Relaxed structures from a DFT study of interstitial H in amorphous Ga-Zn oxide (Ga:Zn = 5:1)

They can include metastable forms and reference structures, such as a clean host or a free molecule. Learned potentials proposed many of the starting structures, and made any amorphous part.

A periodic cell (Ga60O102Zn12), relaxed in r2SCAN:
174
Lattice="12.8299 0 0 0 12.8299 0 0 0 12.8299" pbc="T T T"
O 10.049 12.245 -0.001
Ga 5.455 3.578 0.094
O 10.021 4.536 0.125
O 11.787 6.553 0.129
O 9.501 8.655 0.099
O 0.061 4.005 0.398
Ga 5.558 6.899 0.4
O 3.144 3.264 0.549
Ga 11.187 8.258 0.592
O 3.746 0.663 0.688
O 0.047 11.448 0.695
Ga 0.231 2.211 0.804
O 4.862 5.197 0.815
O 11.418 1.426 0.905
Ga 8.494 3.967 0.944
O 4.163 7.917 0.98
Ga 7.185 1.2 1.119
Ga 3.816 11.775 1.095
Ga 3.047 5.045 1.161
Ga 11.54 5.01 1.245
O 5.567 11.117 1.195
Ga 8.834 11.332 1.228
O 8.818 2.17 1.319
O 5.906 2.469 1.476
Ga 8.385 8.266 1.473
O 2.884 10.241 1.502
Ga 11.534 12.452 1.46
O 6.867 7.198 1.627
O 1.326 7.959 1.708
Ga 3.142 1.891 1.813
Zn 0.917 9.928 1.81
O 7.626 12.573 2.124
O 1.338 1.644 2.205
O 7.982 9.919 2.202
O 11.327 8.712 2.37
O 10.312 11.398 2.415
O 9.169 6.911 2.529
Zn 10.277 2.086 2.645
O 7.934 4.457 2.572
Zn 3.843 8.807 2.645
O 11.122 3.808 2.71
O 2.278 5.213 2.811
Ga 6.572 11.022 2.826
O 12.12 6.086 2.873
Ga 1.089 6.678 3
Zn 6.322 3.421 3.187
Ga 7.429 6.153 3.152
O 11.996 0.463 3.255
O 3.813 2.52 3.38
Ga 10.663 7.366 3.477
O 0.021 10.443 3.487
O 4.504 12.396 3.475
O 5.388 9.784 3.736
Ga 10.993 10.202 3.657
O 5.948 5.131 3.937
Ga 0.821 0.972 3.954
Zn 2.418 3.796 4.146
O 9.467 1.126 4.211
O 6.421 1.766 4.203
O 2.804 9.781 4.197
Ga 4.663 1.182 4.339
Ga 11.457 4.724 4.288
O 4.28 7.395 4.399
Ga 7.764 0.584 4.563
O 7.332 7.351 4.611
O 10.1 8.831 4.611
Ga 4.184 11 4.613
O 7.181 11.653 4.559
O 1.396 7.191 4.718
Ga 10.981 0.291 4.826
O 1.209 2.524 4.829
Ga 1.222 10.73 4.763
O 1.846 12.454 4.761
O 10.505 6.186 4.961
Ga 4.731 5.739 5.099
Ga 5.803 8.459 5.069
O 10.887 11.347 5.279
O 0.163 4.789 5.426
Ga 2.758 8.319 5.465
O 10.759 3.444 5.579
O 3.583 4.405 5.647
Ga 8.62 8.336 5.601
O 12.336 0.973 5.841
Ga 12.629 2.93 5.993
O 3.976 1.421 6.066
O 7.127 9.319 6.092
O 1.335 9.706 6.263
Ga 1.141 6.07 6.398
O 4.448 8.866 6.427
Ga 7.264 11.293 6.418
O 4.184 11.474 6.371
O 7.512 0.394 6.487
Zn 2.716 12.795 6.604
Ga 4.313 3.083 6.708
Ga 10.946 6.636 6.695
O 5.405 6.127 6.894
O 2.613 7.128 6.908
O 6.208 3.245 6.966
O 12.607 7.28 7.012
Ga 9.751 3.931 7.094
O 9.508 7.702 7.137
Ga 10.531 11.216 7.098
O 8.841 10.607 7.199
O 8.387 5.273 7.446
Ga 0.223 8.969 7.495
Ga 7.386 1.84 7.576
Ga 6.63 4.963 7.635
O 10.803 0.012 7.827
O 12.647 2.621 7.786
Ga 4.631 10.231 7.822
O 1.246 12.404 7.848
Ga 12.535 0.729 7.872
O 9.061 2.475 7.942
O 10.888 5.187 7.872
Ga 4.2 7.246 7.87
O 1.27 4.976 7.966
O 11.511 9.896 7.991
O 6.393 10.815 8.076
Ga 7.783 9.584 8.445
O 3.891 3.369 8.505
Zn 12.458 4.281 8.749
Ga 9.025 6.681 8.777
O 7.469 7.792 8.956
O 4.63 8.668 8.967
O 1.252 9.21 8.994
Ga 1.671 11.002 9.036
O 3.514 11.233 9.047
Ga 2.656 4.697 9.101
O 6.456 1.605 9.209
Zn 10.175 1.164 9.351
O 3.497 6.295 9.375
O 6.335 4.598 9.464
Ga 5.347 3.036 9.63
O 10.561 7.554 9.624
Ga 10.626 9.37 9.572
O 12.334 0.899 9.762
Zn 2.215 7.707 9.944
O 8.904 9.949 9.861
O 8.819 12.719 10.088
O 8.979 5.42 10.314
Zn 5.941 8.113 10.281
O 2.9 0.884 10.447
Ga 7.16 0.49 10.558
O 11.915 4.654 10.605
Ga 3.95 12.175 10.598
Ga 0.978 0.581 10.704
O 2.018 3.855 10.653
O 1.071 11.527 10.74
O 9.909 2.41 10.855
O 0.735 6.664 10.855
Zn 11.645 6.688 10.884
O 11.121 10.607 10.865
O 5.794 12.116 10.852
Ga 7.26 5.279 10.951
Ga 10.202 4.155 11.115
Ga 9.35 11.3 11.189
O 4.729 2.902 11.341
O 6.229 6.651 11.526
Ga 2.877 2.425 11.636
Ga 0.801 4.883 11.664
O 2.4 8.587 11.656
O 5.519 9.199 11.844
Ga 12.679 10.681 11.856
O 3.708 11.163 12.096
O 7.481 1.198 12.173
O 1.197 1.647 12.177
Ga 6.141 10.864 12.249
Zn 9.674 1.343 12.43
O 7.202 4.144 12.407
O 7.948 10.962 12.39
O 12.643 8.938 12.457
Ga 1.204 7.564 12.649
Ga 3.741 9.318 12.583
O 1.984 5.852 12.809

A periodic cell (Ga60HO102Zn12, charge -1), relaxed in r2SCAN:
175
Lattice="12.8299 0 0 0 12.8299 0 0 0 12.8299" pbc="T T T"
Ga 1.175 7.596 0.045
Ga 5.544 3.638 0.13
O 10.102 4.702 0.144
O 9.521 8.535 0.053
O 10.061 12.359 0.091
O 12.163 6.639 0.3
O 0.099 4.026 0.37
Ga 5.514 6.865 0.391
Ga 11.213 8.224 0.548
O 2.903 3.239 0.593
O 3.828 0.693 0.7
O 0.078 11.625 0.728
Ga 0.392 2.252 0.775
Ga 8.579 4.068 0.949
O 4.797 5.195 0.908
O 4.179 7.975 0.946
Ga 7.157 1.281 1.035
O 11.525 1.531 0.984
Ga 3.797 11.787 0.994
Ga 2.961 5.02 1.127
O 5.55 11.109 1.147
O 8.847 2.207 1.152
Ga 11.645 5.059 1.269
Ga 8.839 11.432 1.296
Ga 8.38 8.28 1.44
O 2.819 10.302 1.447
Ga 11.553 12.547 1.534
O 5.892 2.544 1.559
O 6.876 7.175 1.575
Ga 3.213 1.898 1.833
Zn 0.848 9.995 1.791
O 1.515 7.978 1.933
O 7.577 12.654 2.073
O 1.392 1.597 2.215
O 7.982 9.952 2.172
O 11.296 8.775 2.339
O 9.153 6.955 2.541
O 10.309 11.502 2.498
Zn 10.222 2.185 2.636
O 7.996 4.464 2.605
Zn 3.53 8.735 2.582
O 11.096 3.882 2.704
O 2.183 5.154 2.798
Ga 6.525 11.024 2.798
O 12.106 6.135 2.95
Ga 7.423 6.171 3.142
Ga 1.079 6.64 3.124
Zn 6.372 3.447 3.241
O 12.022 0.513 3.345
O 3.741 2.495 3.458
Ga 10.644 7.454 3.461
O 12.827 10.479 3.508
O 4.504 12.408 3.508
O 5.347 9.784 3.698
Ga 10.983 10.256 3.683
Ga 0.87 1.028 3.94
O 5.961 5.152 3.954
O 9.461 1.145 4.169
O 6.402 1.785 4.238
Zn 2.351 3.775 4.192
O 2.762 9.76 4.213
Ga 11.349 4.808 4.303
Ga 4.655 1.182 4.39
O 4.217 7.356 4.441
Ga 7.751 0.602 4.54
O 7.201 11.668 4.5
O 7.287 7.394 4.575
O 10.056 8.923 4.596
Ga 4.164 10.97 4.579
Ga 10.961 0.322 4.846
O 1.349 7.113 4.847
Ga 1.203 10.735 4.795
O 1.791 12.478 4.799
O 1.021 2.584 4.891
O 10.471 6.323 4.962
Ga 5.74 8.47 5.022
Ga 4.743 5.718 5.148
O 10.923 11.414 5.408
O 10.569 3.551 5.5
O -0.001 4.841 5.547
Ga 2.711 8.274 5.529
O 3.541 4.403 5.647
Ga 8.557 8.398 5.56
O 12.194 1.057 6.026
O 7.067 9.389 6.01
O 3.927 1.412 6.105
Ga 12.372 3.018 6.051
O 1.28 9.616 6.23
O 4.185 11.432 6.348
Ga 7.235 11.297 6.38
O 7.502 0.39 6.463
Ga 1.087 6.005 6.542
O 4.415 8.825 6.455
Zn 2.737 12.748 6.628
Ga 4.242 3.092 6.748
Ga 10.885 6.791 6.674
O 6.136 3.221 6.887
O 5.385 6.074 6.951
O 2.553 7.101 7.019
O 9.418 7.813 7.098
O 8.826 10.668 7.2
Ga 10.536 11.236 7.233
Ga 9.939 3.9 7.295
O 12.584 7.273 7.252
Ga 7.245 1.84 7.546
O 8.341 5.245 7.513
Ga 0.256 9.018 7.594
Ga 6.599 4.858 7.717
O 1.175 12.185 7.688
Ga 12.578 0.611 7.808
O 11.632 2.928 7.786
Ga 4.626 10.233 7.838
O 8.913 2.475 7.94
Ga 4.2 7.244 7.892
O 1.237 4.752 8.002
O 10.738 5.499 7.995
O 11.512 9.89 8.085
O 6.388 10.818 8.058
O 10.939 12.727 8.255
O 3.839 3.377 8.522
Ga 7.813 9.646 8.485
Ga 9.013 6.652 8.741
O 7.49 7.874 8.994
O 4.582 8.695 8.996
O 1.33 9.288 9.048
O 3.544 11.365 9.039
Zn 0.063 3.483 9.13
Ga 1.714 11.087 9.109
Zn 9.902 1.364 9.239
O 0.525 1.536 9.217
O 6.375 1.498 9.181
Ga 2.674 4.737 9.153
O 3.537 6.308 9.415
Zn 12.029 6.324 9.42
O 6.286 4.359 9.488
O 10.527 7.549 9.636
Ga 10.626 9.332 9.69
Ga 5.11 2.751 9.781
O 8.957 10.098 9.86
Zn 2.253 7.729 10.011
O 8.844 0.052 10.296
O 8.896 5.437 10.323
Zn 5.946 8.095 10.266
O 3.74 1.236 10.434
O 11.951 4.572 10.543
O 0.729 6.604 10.52
Ga 7.112 0.513 10.61
O 1.889 3.858 10.628
Ga 4.129 12.277 10.581
O 0.938 11.715 10.686
Ga 0.29 0.678 10.816
O 5.948 11.92 10.788
O 9.962 2.54 10.86
Ga 7.155 5.202 10.892
O 11.132 10.538 11.024
Ga 10.209 4.332 11.112
H 11.631 0.495 11.213
Ga 9.416 11.379 11.245
O 4.593 3.414 11.421
O 6.131 6.598 11.489
Ga 2.878 2.477 11.61
Ga 0.711 5.039 11.616
O 2.312 8.58 11.739
O 5.515 9.195 11.819
Ga 12.726 10.771 11.928
O 3.64 11.211 12.002
O 6.835 1.446 12.109
O 1.257 1.578 12.091
Ga 6.242 10.797 12.259
Zn 10.021 1.461 12.42
O 8.036 10.979 12.444
O 7.249 4.271 12.491
Ga 3.735 9.347 12.53
O 1.998 5.924 12.724
O 12.767 9.11 12.757

A periodic cell (Ga60HO102Zn12, charge -1), relaxed in HSE06:
175
Lattice="12.8299 0 0 0 12.8299 0 0 0 12.8299" pbc="T T T"
Ga 1.172 7.591 0.049
Ga 5.545 3.644 0.136
O 10.101 4.699 0.147
O 9.525 8.514 0.07
O 10.05 12.357 0.089
O 12.162 6.639 0.31
O 0.092 4.019 0.365
Ga 5.516 6.862 0.397
O 2.906 3.231 0.589
Ga 11.217 8.22 0.558
O 3.824 0.682 0.716
O 0.061 11.623 0.718
Ga 0.382 2.246 0.764
O 4.783 5.198 0.898
O 4.2 7.994 0.937
Ga 7.163 1.289 1.043
O 11.523 1.523 0.985
Ga 8.578 4.073 0.952
Ga 3.801 11.777 0.985
Ga 2.951 5.008 1.125
O 5.551 11.108 1.147
O 8.849 2.217 1.167
Ga 11.647 5.056 1.269
Ga 8.833 11.431 1.292
Ga 8.379 8.28 1.449
O 2.811 10.308 1.44
Ga 11.542 12.543 1.527
O 5.906 2.555 1.559
O 6.881 7.17 1.575
Ga 3.193 1.888 1.828
Zn 0.842 9.999 1.78
O 1.52 7.968 1.932
O 7.573 12.649 2.058
O 1.377 1.594 2.205
O 7.976 9.956 2.166
O 11.298 8.771 2.345
O 10.309 11.493 2.488
Zn 10.225 2.192 2.649
O 8 4.479 2.603
O 9.145 6.969 2.56
Zn 3.513 8.746 2.563
O 11.099 3.891 2.709
O 2.178 5.145 2.794
Ga 6.527 11.03 2.8
O 12.109 6.137 2.948
Ga 7.42 6.178 3.147
Ga 1.081 6.632 3.123
Zn 6.391 3.451 3.247
O 12.013 0.512 3.344
O 3.728 2.474 3.449
Ga 10.644 7.457 3.464
O 12.826 10.477 3.504
O 4.506 12.405 3.528
O 5.356 9.792 3.705
Ga 10.984 10.255 3.678
Ga 0.861 1.025 3.93
O 5.97 5.155 3.962
O 9.459 1.143 4.184
O 6.402 1.788 4.245
Zn 2.357 3.765 4.197
O 2.77 9.76 4.213
Ga 11.361 4.818 4.304
Ga 4.657 1.183 4.386
O 4.228 7.351 4.452
O 7.198 11.686 4.503
Ga 7.751 0.614 4.566
O 7.282 7.395 4.583
O 10.052 8.928 4.589
Ga 4.172 10.964 4.588
Ga 10.963 0.32 4.848
O 1.362 7.107 4.841
Ga 1.208 10.729 4.782
O 1.773 12.477 4.795
O 1.006 2.578 4.878
O 10.496 6.333 4.965
Ga 5.741 8.475 5.022
Ga 4.754 5.717 5.154
O 10.92 11.416 5.406
O 10.574 3.566 5.499
O 0.013 4.837 5.54
Ga 2.719 8.268 5.52
O 3.565 4.39 5.64
Ga 8.556 8.4 5.552
O 12.186 1.06 6.032
Ga 12.37 3.019 6.043
O 7.075 9.397 5.997
O 3.931 1.418 6.099
O 1.272 9.612 6.213
O 4.417 8.827 6.447
Ga 7.241 11.298 6.377
O 4.174 11.423 6.354
O 7.497 0.394 6.475
Ga 1.081 6.013 6.541
Zn 2.736 12.749 6.612
Ga 10.881 6.799 6.679
Ga 4.253 3.088 6.752
O 6.141 3.221 6.907
O 5.382 6.068 6.959
O 2.556 7.098 7.005
O 9.41 7.811 7.087
O 12.581 7.28 7.24
O 8.828 10.672 7.198
Ga 10.536 11.233 7.227
Ga 9.948 3.901 7.294
O 8.337 5.246 7.53
Ga 7.253 1.844 7.559
Ga 0.257 9.021 7.581
Ga 6.598 4.861 7.728
O 1.184 12.192 7.699
Ga 12.579 0.599 7.805
O 11.636 2.945 7.773
Ga 4.629 10.228 7.836
O 8.921 2.478 7.94
Ga 4.194 7.242 7.886
O 1.24 4.757 8.001
O 10.731 5.505 7.99
O 6.391 10.81 8.046
O 11.512 9.889 8.078
O 10.941 12.721 8.245
O 3.847 3.382 8.523
Ga 7.817 9.649 8.477
Ga 9.009 6.653 8.74
O 7.502 7.884 8.996
O 4.597 8.686 8.978
O 1.331 9.291 9.031
O 3.547 11.352 9.05
Zn 0.061 3.485 9.121
Ga 2.673 4.736 9.149
Ga 1.72 11.085 9.11
Zn 9.904 1.36 9.244
O 0.495 1.531 9.221
O 6.384 1.514 9.194
O 3.518 6.313 9.403
Zn 12.009 6.324 9.44
O 6.286 4.372 9.499
O 10.518 7.559 9.621
Ga 10.619 9.339 9.679
Ga 5.116 2.764 9.783
O 8.959 10.107 9.849
Zn 2.231 7.725 10.014
O 8.839 0.05 10.297
O 8.9 5.436 10.332
Zn 5.952 8.096 10.265
O 3.737 1.233 10.436
O 11.948 4.569 10.543
O 0.715 6.601 10.532
Ga 7.113 0.52 10.618
O 1.896 3.862 10.628
Ga 4.13 12.277 10.581
O 0.931 11.704 10.683
Ga 0.294 0.668 10.816
O 5.947 11.938 10.804
O 9.976 2.538 10.867
Ga 7.161 5.21 10.901
O 11.123 10.53 11.023
Ga 10.209 4.328 11.118
H 11.637 0.463 11.228
Ga 9.412 11.379 11.242
O 4.602 3.394 11.43
O 6.138 6.603 11.498
Ga 2.879 2.475 11.605
Ga 0.712 5.033 11.614
O 2.315 8.565 11.746
O 5.511 9.213 11.799
Ga 12.712 10.769 11.925
O 3.641 11.208 11.998
O 6.87 1.447 12.118
O 1.255 1.58 12.084
Ga 6.245 10.8 12.262
Zn 10.01 1.465 12.432
O 8.039 10.966 12.44
O 7.247 4.277 12.497
Ga 3.74 9.345 12.514
O 1.985 5.916 12.733
O 12.765 9.11 12.76

A periodic cell (Ga60HO102Zn12, charge +1), relaxed in r2SCAN:
175
Lattice="12.8299 0 0 0 12.8299 0 0 0 12.8299" pbc="T T T"
O 1.969 5.881 0.008
O 10.058 12.282 0.003
Ga 5.485 3.623 0.119
O 10.034 4.528 0.116
O 9.512 8.692 0.098
O 11.783 6.6 0.186
O 0.055 4.017 0.4
Ga 5.538 6.905 0.4
O 3.099 3.279 0.579
Ga 11.192 8.317 0.618
O 3.744 0.693 0.671
O 0.057 11.501 0.704
Ga 0.249 2.22 0.773
O 4.838 5.215 0.842
O 11.436 1.449 0.944
Ga 8.513 3.996 0.966
O 4.158 7.952 0.953
Ga 7.183 1.238 1.131
Ga 3.795 11.796 1.063
Ga 3.022 5.052 1.192
O 5.552 11.138 1.173
Ga 8.841 11.367 1.235
O 8.826 2.191 1.339
Ga 11.534 5.022 1.256
Ga 11.518 12.48 1.443
O 5.886 2.491 1.504
Ga 8.371 8.29 1.451
O 2.868 10.272 1.501
O 6.856 7.221 1.613
O 1.343 7.987 1.736
Ga 3.178 1.906 1.829
Zn 0.915 9.962 1.826
O 7.612 12.592 2.112
O 1.351 1.669 2.197
O 7.985 9.948 2.19
O 11.34 8.772 2.39
O 10.313 11.47 2.448
O 9.159 6.948 2.512
O 7.934 4.487 2.587
Zn 3.784 8.818 2.621
Zn 10.283 2.096 2.681
O 11.089 3.838 2.72
O 2.227 5.188 2.836
Ga 6.561 11.03 2.808
O 12.097 6.112 2.875
Ga 1.067 6.68 2.996
Ga 7.411 6.184 3.147
Zn 6.346 3.441 3.219
O 11.982 0.578 3.369
O 3.736 2.514 3.44
Ga 10.64 7.423 3.46
O 0.012 10.529 3.483
O 4.451 12.423 3.476
O 5.363 9.784 3.691
Ga 10.997 10.26 3.677
Ga 0.862 1.022 3.906
O 5.92 5.152 3.929
O 6.402 1.78 4.22
Zn 2.307 3.773 4.196
O 2.783 9.812 4.198
O 9.452 1.142 4.263
Ga 11.41 4.769 4.287
Ga 4.649 1.191 4.362
O 4.228 7.395 4.379
O 7.138 11.672 4.546
Ga 7.744 0.592 4.579
O 7.306 7.388 4.587
O 10.074 8.9 4.611
Ga 4.195 10.996 4.59
O 1.364 7.182 4.717
Ga 1.208 10.751 4.78
O 1.771 12.499 4.818
Ga 10.975 0.348 4.905
O 1.079 2.509 4.949
O 10.477 6.255 4.934
Ga 5.748 8.453 5.032
Ga 4.676 5.732 5.078
O 10.948 11.401 5.357
O 0.097 4.796 5.457
Ga 2.719 8.329 5.463
O 10.672 3.525 5.585
Ga 8.557 8.426 5.573
O 3.514 4.411 5.651
O 7.032 9.359 6.045
O 3.955 1.418 6.092
Ga 12.479 2.992 6.106
O 12.155 1.069 6.156
O 1.302 9.641 6.222
Ga 1.127 6.072 6.364
O 4.404 8.855 6.419
Ga 7.181 11.294 6.417
O 4.262 11.466 6.354
O 7.475 0.387 6.504
Ga 10.88 6.801 6.627
Zn 2.773 12.744 6.594
Ga 4.252 3.096 6.716
O 5.353 6.12 6.874
O 2.57 7.13 6.911
O 6.14 3.256 6.958
O 12.586 7.253 7.042
O 9.427 7.798 7.117
O 8.788 10.577 7.136
Ga 10.482 11.129 7.132
Ga 9.754 3.971 7.164
O 8.326 5.263 7.42
Ga 0.239 8.941 7.51
Ga 7.282 1.854 7.555
Ga 6.58 4.974 7.629
O 1.272 12.099 7.715
Ga 12.571 0.3 7.811
Ga 4.649 10.194 7.818
O 8.98 2.47 7.912
O 11.935 3.12 7.918
O 1.249 4.931 7.935
O 10.688 5.457 7.917
Ga 4.162 7.232 7.859
O 11.505 9.828 7.993
O 6.394 10.791 8.111
O 10.859 12.592 8.168
O 3.845 3.36 8.518
Ga 7.795 9.561 8.45
H 12.38 2.505 8.589
Ga 9.068 6.638 8.746
Zn 12.361 4.871 8.767
O 7.496 7.78 8.981
O 4.617 8.641 8.961
O 1.264 9.146 9.013
Ga 2.619 4.68 9.114
Ga 1.737 10.9 9.082
O 3.55 11.228 9.059
Zn 9.937 1.235 9.196
O 6.404 1.62 9.219
O 0.104 1.321 9.284
O 3.471 6.272 9.365
O 6.303 4.61 9.464
Ga 5.306 3.06 9.648
Ga 10.639 9.373 9.613
O 10.545 7.571 9.688
O 8.929 10.009 9.827
Zn 2.223 7.663 9.976
O 8.763 12.758 10.09
O 8.967 5.373 10.301
Zn 5.949 8.109 10.266
O 3.021 0.925 10.453
Ga 7.12 0.535 10.585
Ga 1.135 0.66 10.589
O 11.887 4.742 10.649
O 0.968 11.624 10.642
Ga 3.998 12.178 10.604
O 2.018 3.876 10.689
O 10.058 2.364 10.818
Ga 7.25 5.293 10.944
O 0.708 6.683 10.872
O 11.125 10.641 10.884
O 5.811 12.124 10.906
Zn 11.591 6.752 11.011
Ga 10.201 4.137 11.105
Ga 9.353 11.342 11.167
O 4.737 2.955 11.378
O 6.211 6.657 11.528
O 2.387 8.611 11.648
Ga 2.902 2.458 11.677
Ga 0.795 4.91 11.682
O 5.505 9.238 11.801
Ga 12.682 10.737 11.869
O 1.188 1.65 12.123
O 3.608 11.186 12.076
O 7.494 1.268 12.179
Ga 6.189 10.853 12.264
Zn 9.661 1.375 12.426
O 7.216 4.183 12.43
O 7.982 10.98 12.391
O 12.658 8.99 12.486
Ga 3.742 9.346 12.557
Ga 1.213 7.599 12.674

A periodic cell (Ga60HO102Zn12, charge +1), relaxed in HSE06:
175
Lattice="12.8299 0 0 0 12.8299 0 0 0 12.8299" pbc="T T T"
O 1.951 5.871 0.015
O 10.05 12.276 -0.001
Ga 5.483 3.62 0.12
O 10.028 4.522 0.117
O 9.513 8.682 0.12
O 11.762 6.592 0.192
O 0.041 4.007 0.394
Ga 5.541 6.893 0.406
O 3.093 3.267 0.577
Ga 11.193 8.31 0.63
O 3.741 0.677 0.691
O 0.044 11.486 0.69
Ga 0.243 2.212 0.762
O 4.821 5.209 0.828
O 11.441 1.431 0.938
O 4.179 7.963 0.949
Ga 8.508 3.993 0.966
Ga 7.193 1.243 1.131
Ga 3.797 11.782 1.052
Ga 3.01 5.038 1.185
O 5.551 11.132 1.174
Ga 8.835 11.362 1.231
O 8.832 2.193 1.341
Ga 11.529 5.015 1.257
Ga 11.505 12.463 1.418
O 5.902 2.497 1.501
Ga 8.367 8.292 1.463
O 2.87 10.268 1.498
O 6.861 7.21 1.612
O 1.326 7.976 1.728
Ga 3.155 1.894 1.825
Zn 0.918 9.956 1.825
O 7.607 12.587 2.093
O 1.335 1.659 2.189
O 7.974 9.952 2.186
O 11.343 8.766 2.398
O 10.316 11.458 2.435
O 9.15 6.963 2.532
O 7.937 4.497 2.582
Zn 3.819 8.841 2.614
Zn 10.293 2.091 2.685
O 11.085 3.844 2.726
O 2.221 5.18 2.826
Ga 6.563 11.044 2.812
O 12.096 6.11 2.877
Ga 1.065 6.673 2.992
Zn 6.363 3.444 3.222
Ga 7.411 6.186 3.152
O 11.963 0.59 3.374
O 3.723 2.493 3.431
Ga 10.641 7.423 3.464
O 0.014 10.528 3.483
O 4.466 12.419 3.502
O 5.373 9.791 3.7
Ga 11.001 10.26 3.674
Ga 0.844 1.027 3.902
O 5.931 5.154 3.936
O 6.399 1.788 4.232
Zn 2.32 3.767 4.198
O 2.795 9.818 4.201
O 9.445 1.14 4.279
Ga 11.414 4.774 4.289
Ga 4.648 1.194 4.363
O 4.244 7.395 4.387
Ga 7.74 0.609 4.609
O 7.303 7.386 4.596
O 10.072 8.903 4.607
Ga 4.206 10.993 4.605
O 7.138 11.692 4.551
O 1.379 7.174 4.707
Ga 1.216 10.751 4.769
O 1.754 12.503 4.811
Ga 10.972 0.349 4.911
O 1.059 2.516 4.933
O 10.489 6.26 4.936
Ga 5.755 8.459 5.037
Ga 4.691 5.736 5.085
O 10.941 11.404 5.355
O 0.095 4.8 5.461
Ga 2.727 8.325 5.45
O 10.672 3.536 5.594
O 3.539 4.404 5.643
Ga 8.562 8.419 5.567
O 7.05 9.368 6.032
O 3.952 1.429 6.089
Ga 12.475 2.995 6.102
O 12.152 1.071 6.158
O 1.293 9.636 6.202
Ga 1.121 6.085 6.361
O 4.41 8.862 6.411
Ga 7.193 11.295 6.414
O 4.249 11.462 6.364
O 7.466 0.394 6.519
Ga 10.881 6.798 6.63
Zn 2.767 12.748 6.582
Ga 4.258 3.098 6.723
O 5.352 6.116 6.883
O 2.579 7.13 6.894
O 6.14 3.257 6.981
O 12.583 7.264 7.03
O 9.427 7.791 7.11
O 8.793 10.588 7.141
Ga 10.488 11.129 7.129
Ga 9.739 3.982 7.158
O 8.32 5.267 7.434
Ga 0.24 8.95 7.497
Ga 7.282 1.857 7.571
Ga 6.577 4.976 7.643
O 1.27 12.096 7.716
Ga 12.575 0.301 7.808
Ga 4.653 10.193 7.818
O 8.98 2.477 7.908
O 11.97 3.112 7.916
O 1.25 4.955 7.94
O 10.685 5.452 7.912
Ga 4.157 7.233 7.855
O 11.504 9.826 7.991
O 6.398 10.785 8.096
O 10.866 12.592 8.16
Ga 7.801 9.568 8.444
O 3.848 3.37 8.522
H 12.417 2.497 8.576
Zn 12.357 4.86 8.764
Ga 9.067 6.645 8.751
O 4.631 8.636 8.944
O 7.508 7.794 8.982
O 1.269 9.154 8.994
Ga 2.615 4.687 9.112
Ga 1.741 10.904 9.081
O 3.552 11.221 9.068
Zn 9.936 1.237 9.196
O 6.409 1.632 9.235
O 0.124 1.312 9.278
O 3.458 6.281 9.356
O 6.303 4.614 9.474
Ga 10.634 9.374 9.605
Ga 5.305 3.067 9.653
O 10.539 7.576 9.69
O 8.932 10.018 9.818
Zn 2.205 7.665 9.978
O 8.762 12.764 10.101
O 8.965 5.375 10.308
Zn 5.954 8.109 10.266
O 3.022 0.918 10.465
Ga 7.121 0.538 10.594
Ga 1.14 0.651 10.59
O 11.881 4.747 10.649
O 0.964 11.618 10.64
Ga 4.001 12.173 10.607
O 2.014 3.886 10.688
O 10.063 2.369 10.82
O 0.7 6.682 10.884
O 11.121 10.634 10.88
O 5.811 12.133 10.918
Ga 7.251 5.296 10.952
Zn 11.584 6.753 11.018
Ga 10.2 4.138 11.109
Ga 9.351 11.34 11.163
O 4.73 2.962 11.379
O 6.218 6.661 11.536
Ga 2.894 2.467 11.668
Ga 0.783 4.91 11.683
O 2.389 8.598 11.657
O 5.503 9.253 11.785
Ga 12.677 10.722 11.861
O 1.186 1.651 12.114
O 3.609 11.177 12.073
O 7.496 1.271 12.182
Ga 6.192 10.853 12.267
Zn 9.661 1.375 12.424
O 7.21 4.188 12.435
O 7.984 10.975 12.386
O 12.646 8.977 12.478
Ga 3.748 9.339 12.547
Ga 1.209 7.592 12.674
